Relaxed structures from a DFT study of CH2CNC adsorbed on Ni(111)

They can include metastable forms and reference structures, such as a clean host or a free molecule. Learned potentials proposed many of the starting structures, and made any amorphous part.

A slab (C3H2NNi64, net moment 37.6 μB), relaxed in rev-vdW-DF2 with the first 32 atoms held:
70
Lattice="9.8909 0 0 -4.9455 8.5658 0 0 0 22.5" pbc="T T F"
Ni 0 0 6
Ni 2.473 0 6
Ni 4.946 0 6
Ni 7.418 0 6
Ni -1.236 2.141 6
Ni 1.236 2.141 6
Ni 3.709 2.141 6
Ni 6.182 2.141 6
Ni -2.473 4.283 6
Ni 0 4.283 6
Ni 2.473 4.283 6
Ni 4.946 4.283 6
Ni -3.709 6.424 6
Ni -1.236 6.424 6
Ni 1.236 6.424 6
Ni 3.709 6.424 6
Ni 0 1.428 8.019
Ni 2.473 1.428 8.019
Ni 4.946 1.428 8.019
Ni 7.418 1.428 8.019
Ni -1.236 3.569 8.019
Ni 1.236 3.569 8.019
Ni 3.709 3.569 8.019
Ni 6.182 3.569 8.019
Ni -2.473 5.71 8.019
Ni 0 5.71 8.019
Ni 2.473 5.71 8.019
Ni 4.946 5.71 8.019
Ni -3.709 7.852 8.019
Ni -1.236 7.852 8.019
Ni 1.236 7.852 8.019
Ni 3.709 7.852 8.019
Ni 1.248 0.715 10.027
Ni 3.718 0.727 10.047
Ni 6.182 0.713 10.027
Ni 8.659 0.713 10.03
Ni 4.954 2.847 10.026
Ni 0.01 2.858 10.025
Ni 2.489 2.865 10.049
Ni 7.429 2.86 10.024
Ni 3.699 4.993 10.032
Ni 6.188 4.993 10.027
Ni -2.462 7.139 10.026
Ni 0 7.131 10.03
Ni 2.466 7.138 10.019
Ni 4.95 7.13 10.025
Ni -1.249 4.984 10.062
Ni 1.248 4.985 10.059
Ni 0.016 0 12.027
Ni -1.189 2.119 12.024
Ni 1.232 2.125 12.007
Ni 6.254 2.093 12.049
Ni 0 4.284 12.032
Ni 4.899 4.379 11.997
Ni -1.234 6.419 12.035
Ni 1.231 6.43 12.032
Ni -3.689 6.465 12.013
Ni 3.691 6.483 12.005
Ni -2.457 8.562 12.033
Ni 0.009 8.557 12.026
Ni 2.484 8.556 12.028
Ni 3.712 2.109 12.115
Ni -2.454 4.268 12.187
Ni 2.442 4.306 12.193
C 6.136 3.505 13.253
C 3.825 3.293 13.597
N 5.097 3.744 14.002
C 2.648 3.856 14.17
H 1.802 3.197 14.386
H 2.759 4.705 14.856

A slab (C3H2NNi64, net moment 37.9 μB), relaxed in rev-vdW-DF2 with the first 32 atoms held:
70
Lattice="9.8909 0 0 -4.9455 8.5658 0 0 0 22.5" pbc="T T F"
Ni 0 0 6
Ni 2.473 0 6
Ni 4.946 0 6
Ni 7.418 0 6
Ni -1.236 2.141 6
Ni 1.236 2.141 6
Ni 3.709 2.141 6
Ni 6.182 2.141 6
Ni -2.473 4.283 6
Ni 0 4.283 6
Ni 2.473 4.283 6
Ni 4.946 4.283 6
Ni -3.709 6.424 6
Ni -1.236 6.424 6
Ni 1.236 6.424 6
Ni 3.709 6.424 6
Ni 0 1.428 8.019
Ni 2.473 1.428 8.019
Ni 4.946 1.428 8.019
Ni 7.418 1.428 8.019
Ni -1.236 3.569 8.019
Ni 1.236 3.569 8.019
Ni 3.709 3.569 8.019
Ni 6.182 3.569 8.019
Ni -2.473 5.71 8.019
Ni 0 5.71 8.019
Ni 2.473 5.71 8.019
Ni 4.946 5.71 8.019
Ni -3.709 7.852 8.019
Ni -1.236 7.852 8.019
Ni 1.236 7.852 8.019
Ni 3.709 7.852 8.019
Ni 1.225 0.715 10.032
Ni 3.712 0.711 10.013
Ni 0.015 2.848 10.034
Ni 4.957 2.849 10.012
Ni 7.426 2.841 10.021
Ni -1.226 4.99 10.025
Ni 1.241 4.995 10.033
Ni 3.713 4.993 10.035
Ni 6.186 4.987 10.018
Ni -2.471 7.128 10.015
Ni 2.477 7.135 10.03
Ni 6.178 0.704 10.051
Ni 8.664 0.7 10.05
Ni 2.477 2.844 10.051
Ni 0.003 7.154 10.056
Ni 4.95 7.151 10.056
Ni 3.748 2.188 12.05
Ni 6.214 2.156 12.023
Ni 8.644 2.155 12.004
Ni -2.466 4.274 12.023
Ni 0.009 4.279 12.033
Ni 2.474 4.299 12.034
Ni 4.953 4.282 12.025
Ni -1.222 6.375 12.018
Ni 1.24 6.427 12.035
Ni 3.705 6.418 12.038
Ni 6.168 6.358 12.009
Ni -2.517 8.464 11.989
Ni 2.465 8.554 12.031
Ni 1.232 2.167 12.119
Ni 4.949 0.006 12.189
Ni 4.914 8.546 12.193
C 3.643 0.766 13.252
C 1.341 0.99 13.611
N 2.611 0.55 14.019
C 0.163 0.423 14.174
H 9.202 1.078 14.382
H -4.674 8.138 14.858
